Relaxed point defects in LaGeSe3 (P21/c)

Each is one defect in a periodic cell, named by the atoms that it adds and removes. Nearby atoms may have rearranged, and its site needn't be the most stable one. Unless it was free, the lattice is the bulk crystal's, which may come from another functional.

Ge in place of one Se atom (Ge13La12Se35, charge +6), loosely relaxed in r2SCAN+rVV10:
60
Lattice="-6.9491 7.9566 -0.001 -7.343 0 -9.607 -6.5551 -7.9566 9.6051" pbc="T T T"
Se -9.778 2.47 -9.13
La -7.789 0.913 -7.337
La -10.468 4.993 -7.284
Se -13.26 3.847 -6.859
Ge -11.194 1.024 -5.385
Se -8.174 -1.537 -5.349
Se -9.523 2.631 -5.323
Ge -10.153 -0.927 -4.334
Se -11.683 5.55 -4.292
Se -11.694 -2.62 -4.216
Se -13.112 1.614 -4.232
Se -6.013 1.566 -4.057
Ge -9.701 6.659 -3.815
Se -14.935 4.221 -2.757
Se -8.088 4.292 -2.78
La -10.786 -5.06 -2.468
La -10.956 3.185 -2.467
La -13.821 -1.029 -2.448
La -6.624 -0.961 -2.406
Se -16.584 0.108 -2.069
Se -2.496 0.178 -2.109
Ge -14.402 -4.831 -0.726
Se -12.849 1.411 -0.696
Se -5.959 1.465 -0.668
Ge -14.506 3.174 -0.72
Ge -7.545 3.219 -0.719
Se -12.821 -6.559 -0.61
Se -11.422 -2.542 -0.648
Se -4.529 -2.331 -0.55
Ge -10.345 -0.089 -0.165
Se -9.38 -5.575 0.518
Se -9.455 2.471 0.489
Ge -6.404 -3.178 0.603
Se -7.992 -1.288 0.572
Se -8.053 6.477 0.568
Ge -13.245 -3.284 0.684
Se -14.809 -1.508 0.656
Ge -6.41 4.794 0.672
Se -11.328 -0.438 2.117
Se -18.386 -0.18 2.093
Se -4.146 -0.087 2.183
La -14.115 0.992 2.342
La -7.021 1.052 2.428
La -10.061 4.941 2.371
La -9.744 -3.119 2.541
Se -6.009 -4.068 2.708
Se -12.691 -4.339 2.803
Ge -11.22 -6.473 3.65
Se -14.773 -1.578 4.064
Ge -10.708 0.828 4.106
Se -9.149 2.565 4.11
Se -9.152 -5.583 4.252
Se -7.7 -1.479 4.254
Se -12.655 1.502 5.226
Se -11.195 -2.604 5.354
Ge -9.635 -0.842 5.436
Se -7.517 -3.858 6.813
La -10.343 -4.948 7.22
La -13.083 -0.954 7.213
Se -11.067 -2.441 9.08

Ge in place of one Se atom (Ge13La12Se35, charge -2), loosely relaxed in r2SCAN+rVV10:
60
Lattice="-6.9491 7.9566 -0.001 -7.343 0 -9.607 -6.5551 -7.9566 9.6051" pbc="T T T"
Se -9.769 2.458 -8.992
La -7.538 1.002 -7.135
La -10.398 4.967 -7.136
Se -13.214 3.818 -6.834
Ge -11.397 1.052 -5.797
Se -8.223 -1.472 -5.384
Se -9.571 2.615 -5.36
Ge -10.23 -0.628 -4.421
Se -11.669 -2.532 -4.255
Se -6.11 1.563 -4.227
Se -11.662 5.403 -4.089
Ge -10.059 7.133 -4.071
Se -13.032 1.569 -4.024
Se -15.049 4.198 -2.712
Se -7.977 4.198 -2.692
La -10.808 -4.943 -2.448
La -6.915 -0.961 -2.419
La -13.633 -0.937 -2.404
La -10.801 2.967 -2.334
Se -9.714 0.174 -2.239
Se -16.494 0.199 -2.075
Se -2.534 0.205 -2.047
Se -5.924 1.433 -0.653
Se -12.867 -6.528 -0.614
Ge -14.45 -4.783 -0.63
Se -11.46 -2.452 -0.578
Ge -4.399 -2.091 -0.616
Se -12.95 1.472 -0.553
Ge -7.509 3.175 -0.645
Ge -14.496 3.29 -0.606
Se -9.352 2.333 0.539
Se -9.44 -5.488 0.561
Ge -6.276 -3.028 0.591
Se -7.885 6.544 0.642
Ge -13.302 -3.174 0.69
Se -14.904 -1.442 0.665
Se -8.045 -1.361 0.677
Ge -6.354 4.772 0.698
Se -4.325 -0.626 1.481
Se -11.354 -0.252 2.114
Se -18.24 -0.199 2.143
La -10.087 4.822 2.293
La -9.932 -2.993 2.401
La -6.84 0.901 2.423
La -14.09 1.026 2.4
Se -12.766 -4.168 2.73
Se -6.014 -4.185 2.693
Ge -10.771 0.779 4.124
Se -9.152 2.481 4.142
Ge -10.785 -7.158 4.194
Se -9.189 -5.416 4.213
Se -14.74 -1.51 4.284
Se -7.732 -1.542 4.299
Se -12.635 1.5 5.379
Se -11.204 -2.576 5.458
Ge -9.628 -0.807 5.483
Se -7.604 -3.779 6.929
La -10.386 -4.968 7.236
La -13.264 -1.004 7.227
Se -11.021 -2.48 9.076

Ge in place of one Se atom (Ge13La12Se35, charge -4), relaxed in r2SCAN+rVV10:
60
Lattice="-6.9491 7.9566 -0.001 -7.343 0 -9.607 -6.5551 -7.9566 9.6051" pbc="T T T"
Se -9.753 2.604 -9.089
La -7.784 0.911 -7.278
La -10.404 4.968 -7.189
Se -13.181 3.647 -6.94
Se -8.173 -1.558 -5.389
Ge -11.066 0.65 -5.257
Se -9.607 2.518 -5.34
Se -11.648 -2.685 -4.322
Se -13.093 1.375 -4.305
Se -11.579 5.415 -4.205
Ge -10.014 7.196 -4.172
Se -5.951 1.492 -3.993
Ge -9.98 -1.026 -3.848
Se -14.896 4.113 -2.67
Se -8.015 4.19 -2.717
La -10.743 -5.073 -2.456
La -6.791 -1.037 -2.474
La -13.406 -0.938 -2.254
Se -16.333 0.095 -2.277
La -10.907 3.046 -2.299
Se -2.51 0.22 -2.114
Ge -9.663 0.309 -1.831
Se -11.425 -2.71 -0.867
Ge -7.477 3.118 -0.718
Se -12.94 -6.472 -0.632
Se -5.855 1.389 -0.63
Se -12.955 1.645 -0.557
Se -11.609 5.532 -0.565
Ge -14.27 -4.465 -0.469
Ge -14.471 3.526 -0.409
Se -8.603 -0.983 -0.04
Se -9.463 -5.518 0.489
Se -9.377 2.53 0.539
Se -15.07 -1.293 0.618
Ge -6.341 4.703 0.645
Se -7.962 6.42 0.56
Ge -13.179 -2.832 1.066
Ge -6.493 -2.682 1.079
La -10.422 -3.058 2.144
Se -11.468 -0.202 2.075
Se -18.373 -0.239 2.166
Se -4.118 -0.153 2.154
La -7.125 0.745 2.162
La -14.178 1.064 2.346
La -10.021 4.941 2.419
Se -12.588 3.53 2.614
Se -12.888 -4.66 2.841
Se -7.967 -1.707 3.839
Ge -10.813 -7.101 4.137
Se -9.24 -5.323 4.135
Ge -10.771 0.78 4.073
Se -9.085 2.451 4.07
Se -14.68 -1.505 4.24
Ge -9.627 -0.907 5.315
Se -11.286 -2.594 5.423
Se -12.587 1.478 5.41
Se -7.559 -3.651 6.983
La -13.269 -0.976 7.218
La -10.27 -4.926 7.255
Se -11.047 -2.415 9.054

Ge in place of one Se atom (Ge13La12Se35, charge +1, atomic moments summing to 0.6 μB), loosely relaxed in r2SCAN+rVV10:
60
Lattice="-6.9491 7.9566 -0.001 -7.343 0 -9.607 -6.5551 -7.9566 9.6051" pbc="T T T"
Se -9.748 2.456 -9.074
La -7.547 1.003 -7.187
La -10.436 4.954 -7.248
Se -13.242 3.808 -6.896
Se -9.6 2.573 -5.408
Se -8.199 -1.397 -5.319
Ge -11.06 0.69 -5.254
Se -13.083 1.52 -4.31
Se -6.076 1.572 -4.276
Se -11.642 5.453 -4.265
Se -11.544 -2.506 -4.176
Ge -10.011 7.187 -4.193
Ge -9.902 -0.765 -3.647
Se -14.948 4.181 -2.766
Se -8.033 4.133 -2.748
La -10.791 -5.005 -2.5
La -13.754 -1.002 -2.54
La -6.742 -1.02 -2.536
La -10.918 3.123 -2.486
Se -16.524 0.146 -2.188
Se -2.562 0.189 -2.13
Se -12.861 -6.541 -0.69
Ge -14.437 -4.798 -0.732
Se -11.477 -2.482 -0.663
Se -12.875 1.426 -0.742
Se -5.935 1.385 -0.666
Ge -7.494 3.155 -0.705
Ge -14.463 3.257 -0.662
Se -11.494 5.571 -0.672
Ge -10.306 0.038 -0.338
Se -9.425 -5.517 0.476
Se -14.936 -1.411 0.55
Se -8.127 -1.269 0.484
Se -9.426 2.51 0.515
Ge -13.371 -3.157 0.633
Se -7.968 6.529 0.619
Ge -6.349 -3.091 0.705
Ge -6.397 4.784 0.652
Se -18.235 -0.175 2.04
Se -11.404 -0.306 2.057
Se -4.219 -0.186 2.201
La -9.994 -3.073 2.337
La -14.166 1.022 2.339
La -6.988 0.977 2.412
La -9.96 5.044 2.523
Se -5.739 -4.279 2.666
Se -12.818 -4.142 2.669
Ge -10.78 -7.135 4.084
Se -9.172 -5.391 4.134
Se -7.755 -1.594 4.147
Ge -10.743 0.799 4.073
Se -9.142 2.511 4.123
Se -14.717 -1.527 4.178
Se -12.635 1.482 5.279
Se -11.242 -2.597 5.361
Ge -9.643 -0.875 5.366
Se -7.6 -3.818 6.817
La -13.299 -1.018 7.148
La -10.386 -4.973 7.186
Se -11.08 -2.472 9.007

Ge in place of one Se atom (Ge13La12Se35, charge +3, atomic moments summing to 0.6 μB), loosely relaxed in r2SCAN+rVV10:
60
Lattice="-6.9491 7.9566 -0.001 -7.343 0 -9.607 -6.5551 -7.9566 9.6051" pbc="T T T"
Se -9.801 2.448 -9.033
La -10.429 4.967 -7.267
La -7.527 1.133 -7.131
Se -13.247 3.802 -6.821
Ge -11.226 0.775 -5.541
Se -9.703 2.589 -5.383
Se -8.186 -1.433 -5.303
Se -13.138 1.43 -4.326
Se -11.683 -2.609 -4.15
Se -6.132 1.647 -4.201
Ge -10.078 7.188 -4.2
Ge -10.15 -0.815 -4.138
Se -11.7 5.524 -3.754
Se -14.922 4.174 -2.774
Se -8.242 4.422 -2.56
La -7.055 -0.862 -2.465
La -11.033 2.859 -2.476
La -10.763 -4.988 -2.368
La -13.814 -1.055 -2.425
Se -16.641 0.086 -2.081
Se -2.425 0.161 -2.109
Se -9.776 0.179 -2.046
Ge -9.825 5.871 -0.98
Ge -14.462 -4.793 -0.656
Se -12.94 1.36 -0.671
Ge -14.375 3.234 -0.711
Se -12.866 -6.533 -0.571
Se -11.47 -2.456 -0.572
Se -6.04 1.457 -0.643
Ge -7.637 3.173 -0.609
Se -9.298 -5.468 0.52
Se -9.635 2.623 0.472
Ge -6.101 -3.062 0.569
Se -14.946 -1.426 0.59
Se -7.87 -1.44 0.564
Ge -13.342 -3.159 0.656
Ge -6.406 4.712 0.715
Se -8.031 6.503 0.775
Se -4.374 -0.281 2.018
Se -11.243 -0.189 2.025
Se -18.324 -0.202 2.148
La -9.997 -3.005 2.324
La -7.155 0.927 2.431
La -14.052 0.977 2.369
Se -5.873 -4.16 2.652
Se -12.843 -4.103 2.73
La -10.013 4.883 2.687
Ge -10.841 -7.066 4.146
Ge -10.795 0.758 4.103
Se -9.177 -5.413 4.163
Se -14.794 -1.563 4.21
Se -7.801 -1.605 4.227
Se -9.146 2.458 4.239
Se -12.653 1.569 5.305
Se -11.259 -2.655 5.39
Ge -9.686 -0.878 5.431
Se -7.624 -3.877 6.863
La -13.021 -0.885 7.105
La -10.403 -4.925 7.25
Se -11.126 -2.459 9.084

Ge in place of one Se atom (Ge13La12Se35, charge -1, atomic moments summing to 0.5 μB), loosely relaxed in r2SCAN+rVV10:
60
Lattice="-6.9491 7.9566 -0.001 -7.343 0 -9.607 -6.5551 -7.9566 9.6051" pbc="T T T"
Se -9.784 2.468 -8.996
La -10.413 4.98 -7.151
La -7.534 1.026 -7.15
Se -13.24 3.815 -6.832
Ge -11.401 1.056 -5.807
Se -9.591 2.625 -5.362
Se -8.204 -1.427 -5.343
Ge -10.253 -0.619 -4.405
Se -11.654 -2.553 -4.242
Se -6.113 1.579 -4.229
Se -13.063 1.543 -4.056
Ge -10.08 7.148 -4.083
Se -11.713 5.44 -4.035
Se -15.045 4.21 -2.727
Se -8.002 4.199 -2.692
La -6.995 -0.926 -2.451
La -10.795 -4.968 -2.425
La -13.65 -0.957 -2.395
La -10.83 2.942 -2.422
Se -9.752 0.167 -2.215
Se -16.497 0.171 -2.076
Se -2.576 0.19 -2.035
Se -12.883 -6.539 -0.617
Ge -14.46 -4.785 -0.637
Se -11.464 -2.466 -0.575
Se -5.958 1.428 -0.641
Se -12.941 1.467 -0.582
Ge -7.543 3.183 -0.64
Ge -14.478 3.285 -0.633
Ge -4.186 -2.105 -0.539
Ge -6.254 -3.02 0.545
Se -9.424 2.421 0.533
Se -9.411 -5.483 0.556
Se -8.013 -1.362 0.631
Ge -13.315 -3.175 0.688
Se -14.904 -1.43 0.669
Ge -6.358 4.765 0.691
Se -7.906 6.527 0.669
Se -4.269 -0.665 1.522
Se -18.251 -0.192 2.135
Se -11.328 -0.24 2.091
La -9.96 -2.992 2.387
La -6.847 0.884 2.439
La -14.059 1.041 2.391
La -9.92 4.827 2.502
Se -5.896 -4.159 2.619
Se -12.783 -4.16 2.734
Ge -10.773 0.751 4.127
Ge -10.79 -7.139 4.179
Se -9.183 -5.408 4.198
Se -9.108 2.418 4.185
Se -7.745 -1.574 4.274
Se -14.761 -1.508 4.285
Se -12.632 1.516 5.359
Se -11.225 -2.589 5.455
Ge -9.632 -0.838 5.481
Se -7.61 -3.79 6.918
La -10.397 -4.96 7.24
La -13.28 -1.003 7.213
Se -11.035 -2.469 9.073

Se in place of one La atom (Ge12La11Se37, charge +1), loosely relaxed in r2SCAN+rVV10:
60
Lattice="-6.9491 7.9566 -0.001 -7.343 0 -9.607 -6.5551 -7.9566 9.6051" pbc="T T T"
Se -9.788 2.37 -9.09
La -10.482 4.824 -7.197
Se -13.304 3.823 -6.881
Ge -11.107 0.798 -5.524
Se -9.624 2.597 -5.424
Se -8.119 -1.601 -5.25
Se -13.06 1.424 -4.301
Se -11.69 5.472 -4.25
Ge -10.072 7.163 -4.25
Se -11.622 -2.542 -4.111
Ge -9.99 -0.792 -4.133
Se -6.054 1.61 -4.114
Se -8.143 4.088 -2.71
Se -14.734 4.151 -2.735
La -10.958 2.984 -2.526
La -10.547 -4.849 -2.362
La -13.71 -0.996 -2.432
La -6.755 -0.926 -2.397
Se -2.638 0.139 -2.162
Se -9.56 0.238 -2.073
Se -16.492 0.152 -2.021
Se -12.963 -6.561 -0.976
Ge -14.577 -4.684 -0.698
Se -12.852 1.345 -0.593
Ge -14.362 3.157 -0.643
Ge -7.646 3.199 -0.613
Se -11.452 -2.38 -0.493
Se -6.002 1.504 -0.54
Se -11.41 5.481 -0.546
Se -9.371 -5.462 0.523
Se -7.924 -1.473 0.647
Ge -13.301 -3.209 0.686
Ge -6.301 -3.198 0.728
Se -14.955 -1.505 0.657
Se -9.423 2.454 0.699
Ge -6.394 4.816 0.658
Se -7.832 6.714 0.657
Se -13.509 -7.024 1.563
Se -18.288 -0.028 2.011
Se -4.349 -0.224 2.063
Se -11.372 -0.153 2.274
La -14.111 1.003 2.324
La -10.034 -2.96 2.398
La -7.127 0.96 2.441
La -9.97 4.995 2.539
Se -12.835 -4.42 2.633
Se -5.818 -4.204 2.789
Se -9.149 -5.379 4.123
Ge -10.837 -7.019 4.166
Se -14.711 -1.518 4.193
Se -7.841 -1.557 4.254
Ge -10.802 0.82 4.336
Se -9.194 2.536 4.282
Se -11.275 -2.632 5.407
Ge -9.681 -0.876 5.554
Se -12.622 1.595 5.726
Se -7.686 -3.742 6.85
La -13.432 -1.175 7.094
La -10.431 -4.999 7.261
Se -11.077 -2.458 9.034

Se in place of one La atom (Ge12La11Se37, charge -1), relaxed in r2SCAN+rVV10:
60
Lattice="-6.9491 7.9566 -0.001 -7.343 0 -9.607 -6.5551 -7.9566 9.6051" pbc="T T T"
Se -9.923 2.479 -9.125
La -10.553 4.953 -7.261
Se -7.133 1.395 -7.109
Se -13.293 3.799 -6.922
Ge -11.124 0.809 -5.546
Se -9.69 2.661 -5.488
Se -8.104 -1.617 -5.215
Se -13.045 1.44 -4.293
Se -11.631 -2.526 -4.177
Ge -9.993 -0.791 -4.167
Se -11.695 5.471 -4.242
Ge -10.067 7.169 -4.19
Se -5.906 1.62 -3.907
Se -14.939 4.131 -2.718
Se -8.091 4.167 -2.729
La -10.822 -4.995 -2.514
La -10.873 3.002 -2.493
La -13.666 -1.049 -2.405
La -6.806 -0.975 -2.415
Se -16.469 0.144 -2.125
Se -9.616 0.211 -2.083
Se -2.579 0.154 -2.12
Se -12.79 -6.588 -0.887
Ge -14.457 3.11 -0.673
Ge -7.563 3.211 -0.659
Ge -14.455 -4.961 -0.575
Se -12.853 1.374 -0.643
Se -11.458 5.51 -0.631
Se -11.474 -2.598 -0.48
Se -6.005 1.442 -0.55
Se -9.354 -5.609 0.588
Ge -6.335 -3.224 0.621
Se -14.892 -1.501 0.647
Se -7.952 -1.487 0.625
Se -9.424 2.488 0.578
Ge -6.477 4.879 0.654
Se -7.948 6.666 0.718
Ge -13.358 -3.311 0.753
Se -11.23 -0.305 2.032
Se -4.377 -0.234 2.054
Se -18.551 0.304 2.091
La -9.917 -3.068 2.394
La -13.975 0.984 2.387
La -7.122 0.964 2.397
La -9.928 5.019 2.411
Se -5.795 -4.18 2.682
Se -12.935 -4.306 2.925
Ge -10.752 0.743 4.072
Ge -10.785 -7.002 4.235
Se -9.072 -5.379 4.207
Se -7.761 -1.597 4.238
Se -14.78 -1.534 4.161
Se -9.196 2.523 4.155
Se -12.659 1.458 5.233
Se -11.243 -2.611 5.406
Ge -9.645 -0.864 5.438
Se -7.49 -3.836 6.983
La -13.352 -1.025 7.16
La -10.317 -4.922 7.338
Se -11.111 -2.36 9.078

Se in place of one La atom (Ge12La11Se37, charge -3), loosely relaxed in r2SCAN+rVV10:
60
Lattice="-6.9491 7.9566 -0.001 -7.343 0 -9.607 -6.5551 -7.9566 9.6051" pbc="T T T"
Se -10.028 2.734 -9.25
Se -7.973 0.522 -7.385
La -10.394 5.093 -7.249
Se -13.096 3.755 -6.88
Ge -10.099 0.694 -6.186
Se -9.62 2.833 -5.413
Se -8.116 -2.078 -5.118
Se -12.871 1.24 -4.353
Ge -9.909 -0.818 -4.291
Se -11.651 -2.45 -4.236
Se -11.648 5.502 -4.176
Se -6.07 1.525 -4.087
Ge -10.078 7.27 -4.133
La -11.082 2.883 -2.651
Se -14.879 4.092 -2.677
La -13.698 -0.916 -2.505
Se -8.23 4.286 -2.54
La -10.832 -4.934 -2.436
La -6.764 -1.017 -2.388
Se -9.511 0.252 -2.229
Se -16.543 0.202 -2.066
Se -2.64 0.237 -2.037
Se -12.88 -6.509 -0.766
Ge -14.502 -4.794 -0.634
Se -11.465 -2.458 -0.623
Se -12.859 1.36 -0.576
Se -6.022 1.522 -0.573
Ge -14.458 3.097 -0.62
Se -11.444 5.333 -0.587
Ge -7.646 3.238 -0.542
Se -9.418 -5.517 0.577
Se -14.852 -1.431 0.612
Ge -13.295 -3.217 0.69
Ge -6.379 -3.225 0.685
Se -7.887 -1.4 0.662
Se -9.375 2.345 0.739
Ge -6.402 4.835 0.766
Se -8.052 6.635 0.8
Se -4.308 -0.288 1.94
Se -18.019 -0.111 2.046
Se -11.371 -0.198 2.101
La -10.098 -2.987 2.361
La -14.215 0.967 2.437
La -10.086 4.853 2.497
La -6.948 0.952 2.586
Se -12.754 -4.148 2.72
Se -5.928 -4.204 2.769
Ge -10.862 -7.071 4.115
Ge -10.807 0.789 4.126
Se -9.243 -5.324 4.216
Se -7.876 -1.57 4.251
Se -14.73 -1.487 4.302
Se -9.197 2.515 4.26
Se -12.684 1.567 5.31
Se -11.323 -2.53 5.434
Ge -9.718 -0.812 5.505
Se -7.59 -3.74 6.91
La -13.382 -0.906 7.147
La -10.46 -4.891 7.223
Se -11.233 -2.304 9.009

Se in place of one La atom (Ge12La11Se37, charge -5), relaxed in r2SCAN+rVV10:
60
Lattice="-6.9491 7.9566 -0.001 -7.343 0 -9.607 -6.5551 -7.9566 9.6051" pbc="T T T"
Se -9.973 2.576 -9.081
La -10.482 5.051 -7.374
Se -7.411 0.835 -7.078
Se -13.295 3.839 -6.993
Ge -11.11 0.857 -5.571
Se -9.673 2.7 -5.517
Se -8.22 -1.811 -5.239
Ge -10.157 7.402 -4.456
Se -13.013 1.493 -4.302
Se -11.656 5.504 -4.274
Se -11.762 -2.428 -4.168
Ge -10.045 -0.807 -4.21
Se -5.75 1.445 -3.757
Se -8.022 4.033 -2.843
Se -15.112 4.122 -2.675
La -10.847 3.03 -2.567
La -6.782 -1.058 -2.476
La -11.184 -4.839 -2.428
Se -2.544 0.147 -2.277
La -13.787 -1.114 -2.207
Se -9.576 0.221 -2.157
Se -16.452 0.439 -2.178
Se -12.907 -6.712 -0.962
Ge -7.478 3.06 -0.782
Se -12.854 1.463 -0.658
Ge -14.538 3.121 -0.66
Se -11.487 5.48 -0.679
Se -5.923 1.322 -0.577
Se -11.638 -2.612 -0.386
Se -8.129 6.358 0.365
Se -9.377 2.453 0.495
Ge -6.462 4.756 0.513
Ge -6.388 -3.2 0.588
Se -7.93 -1.408 0.572
Se -15.22 -1.196 0.578
Ge -14.12 -5.471 0.68
Se -9.4 -5.501 0.669
Ge -13.329 -3.159 1.356
Se -11.233 -0.23 2.012
Se -4.394 -0.243 2.059
Se -18.764 -0.041 2.063
La -14.08 0.922 2.341
La -9.966 4.986 2.306
La -7.122 1.031 2.374
La -9.827 -2.965 2.493
Se -5.82 -4.16 2.638
Se -12.153 -4.496 3.118
Ge -10.96 -6.617 3.905
Ge -10.747 0.831 4.033
Se -14.737 -1.572 4.141
Se -9.232 2.646 4.105
Se -7.707 -1.401 4.217
Se -8.893 -5.364 4.269
Se -12.669 1.455 5.212
Se -11.058 -2.492 5.436
Ge -9.575 -0.672 5.456
La -13.405 -1.109 7.053
Se -7.32 -3.782 7.168
La -9.982 -4.885 7.274
Se -11.129 -2.412 8.969

Se in place of one La atom (Ge12La11Se37, charge -2, atomic moments summing to 0.7 μB), loosely relaxed in r2SCAN+rVV10:
60
Lattice="-6.9491 7.9566 -0.001 -7.343 0 -9.607 -6.5551 -7.9566 9.6051" pbc="T T T"
Se -9.936 2.58 -9.172
Se -7.992 0.247 -7.27
La -10.328 4.981 -7.186
Se -13.138 3.794 -6.891
Ge -11.019 0.837 -5.598
Se -9.569 2.65 -5.375
Se -8.128 -1.798 -5.193
Se -12.96 1.444 -4.302
Se -11.679 -2.525 -4.207
Ge -10.011 -0.828 -4.192
Se -11.627 5.484 -4.163
Se -6.01 1.537 -4.119
Ge -10.023 7.231 -4.127
Se -14.961 4.185 -2.763
Se -8.085 4.266 -2.648
La -10.869 2.994 -2.496
La -10.881 -4.959 -2.433
La -13.713 -1.018 -2.418
La -6.757 -0.958 -2.406
Se -16.479 0.23 -2.12
Se -9.582 0.208 -2.136
Se -2.551 0.195 -2.041
Se -12.821 -6.605 -0.701
Se -12.925 1.421 -0.657
Ge -14.486 3.189 -0.71
Ge -14.44 -4.903 -0.583
Se -11.467 -2.479 -0.608
Se -5.989 1.495 -0.592
Ge -7.566 3.247 -0.62
Se -11.463 5.484 -0.56
Se -9.426 -5.437 0.504
Se -14.862 -1.524 0.576
Se -7.962 -1.392 0.618
Se -9.421 2.463 0.585
Ge -13.271 -3.284 0.708
Ge -6.412 -3.175 0.651
Ge -6.33 4.82 0.697
Se -8.025 6.544 0.747
Se -4.406 -0.205 2.039
Se -11.391 -0.171 2.053
Se -17.76 -0.122 2.05
La -14.347 0.917 2.342
La -10.105 -2.966 2.386
La -7.117 1.015 2.431
La -10.166 4.954 2.441
Se -5.949 -4.233 2.684
Se -12.749 -4.185 2.753
Ge -10.773 -7.079 4.131
Ge -10.835 0.807 4.082
Se -9.186 -5.313 4.211
Se -7.795 -1.513 4.234
Se -9.239 2.566 4.169
Se -14.687 -1.527 4.286
Se -12.687 1.557 5.305
Se -11.222 -2.536 5.435
Ge -9.664 -0.769 5.442
Se -7.512 -3.83 6.947
La -13.279 -0.924 7.123
La -10.358 -4.934 7.247
Se -11.112 -2.354 9.004

Se in place of one La atom (Ge12La11Se37, charge -4, atomic moments summing to 0.6 μB), loosely relaxed in r2SCAN+rVV10:
60
Lattice="-6.9491 7.9566 -0.001 -7.343 0 -9.607 -6.5551 -7.9566 9.6051" pbc="T T T"
Se -10.062 2.76 -9.218
Se -8.196 0.542 -7.358
La -10.339 5.07 -7.132
Se -13.077 3.749 -6.87
Ge -10.479 0.838 -6.227
Se -9.406 2.89 -5.342
Se -8.093 -1.984 -5.078
Ge -9.966 -0.728 -4.37
Se -12.854 1.26 -4.392
Se -11.622 -2.504 -4.181
Se -11.633 5.546 -4.211
Se -6.042 1.567 -4.069
Ge -10.056 7.308 -4.13
La -11.006 2.917 -2.716
Se -14.909 4.086 -2.715
La -13.646 -0.949 -2.513
Se -8.189 4.307 -2.514
La -10.828 -4.96 -2.42
La -6.814 -1.019 -2.434
Se -9.554 0.26 -2.246
Se -16.493 0.178 -2.083
Se -2.62 0.251 -2.024
Se -12.893 -6.531 -0.714
Ge -14.459 3.078 -0.656
Se -11.498 5.295 -0.746
Ge -14.512 -4.817 -0.589
Se -11.464 -2.481 -0.602
Se -12.839 1.352 -0.631
Se -6.023 1.529 -0.583
Ge -7.619 3.275 -0.504
Se -9.418 -5.533 0.569
Ge -6.36 -3.244 0.634
Se -14.849 -1.456 0.631
Se -7.932 -1.459 0.602
Ge -13.285 -3.237 0.719
Se -9.37 2.386 0.755
Ge -6.394 4.883 0.801
Se -8.094 6.638 0.808
Se -4.571 -0.647 1.959
Se -11.348 -0.195 2.103
Se -18.044 -0.124 2.081
La -10.062 -2.989 2.362
La -14.207 0.972 2.395
La -6.955 0.941 2.502
La -10.033 4.877 2.57
Se -5.897 -4.251 2.707
Se -12.708 -4.152 2.741
Ge -10.847 -7.038 4.119
Ge -10.792 0.784 4.135
Se -9.201 -5.315 4.205
Se -7.836 -1.578 4.237
Se -14.682 -1.432 4.321
Se -9.162 2.485 4.282
Se -12.655 1.569 5.33
Se -11.3 -2.532 5.441
Ge -9.681 -0.828 5.487
Se -7.57 -3.761 6.942
La -10.444 -4.87 7.243
La -13.371 -0.903 7.17
Se -11.241 -2.279 9.003

Se in place of one La atom (Ge12La11Se37, charge +2, atomic moments summing to 0.7 μB), loosely relaxed in r2SCAN+rVV10:
60
Lattice="-6.9491 7.9566 -0.001 -7.343 0 -9.607 -6.5551 -7.9566 9.6051" pbc="T T T"
Se -9.76 2.363 -9.082
La -10.481 4.816 -7.206
Se -13.331 3.838 -6.856
Ge -11.088 0.827 -5.537
Se -9.573 2.579 -5.407
Se -8.141 -1.62 -5.297
Se -13.01 1.428 -4.277
Ge -10.078 7.15 -4.257
Se -11.684 5.441 -4.242
Se -11.643 -2.533 -4.14
Ge -9.976 -0.851 -4.108
Se -6.075 1.589 -4.124
Se -8.093 4.056 -2.702
Se -14.723 4.182 -2.743
La -10.907 2.98 -2.482
La -10.556 -4.843 -2.365
La -13.741 -0.994 -2.418
La -6.669 -0.916 -2.352
Se -2.657 0.126 -2.163
Se -9.527 0.214 -2.083
Se -16.509 0.162 -2.017
Se -12.959 -6.547 -1.002
Ge -14.575 -4.675 -0.717
Ge -14.359 3.159 -0.655
Se -12.855 1.349 -0.593
Ge -7.619 3.19 -0.589
Se -11.447 -2.364 -0.496
Se -5.961 1.501 -0.488
Se -11.394 5.49 -0.521
Se -9.365 -5.454 0.509
Se -7.931 -1.459 0.634
Ge -13.304 -3.195 0.664
Ge -6.311 -3.187 0.727
Se -14.967 -1.505 0.652
Se -9.432 2.42 0.668
Ge -6.412 4.839 0.677
Se -7.852 6.725 0.659
Se -13.503 -6.952 1.548
Se -18.299 -0.02 2.002
Se -4.341 -0.219 2.08
Se -11.379 -0.144 2.269
La -14.133 0.989 2.33
La -10.031 -2.954 2.398
La -7.149 0.964 2.453
La -10.005 4.963 2.482
Se -12.854 -4.428 2.611
Se -5.853 -4.196 2.788
Se -9.166 -5.385 4.124
Ge -10.847 -7.032 4.155
Se -14.712 -1.535 4.2
Se -7.846 -1.538 4.258
Ge -10.811 0.824 4.335
Se -9.195 2.54 4.284
Se -11.285 -2.631 5.408
Ge -9.696 -0.872 5.558
Se -12.629 1.608 5.726
Se -7.702 -3.736 6.836
La -13.437 -1.176 7.099
La -10.447 -5.007 7.256
Se -11.077 -2.477 9.056
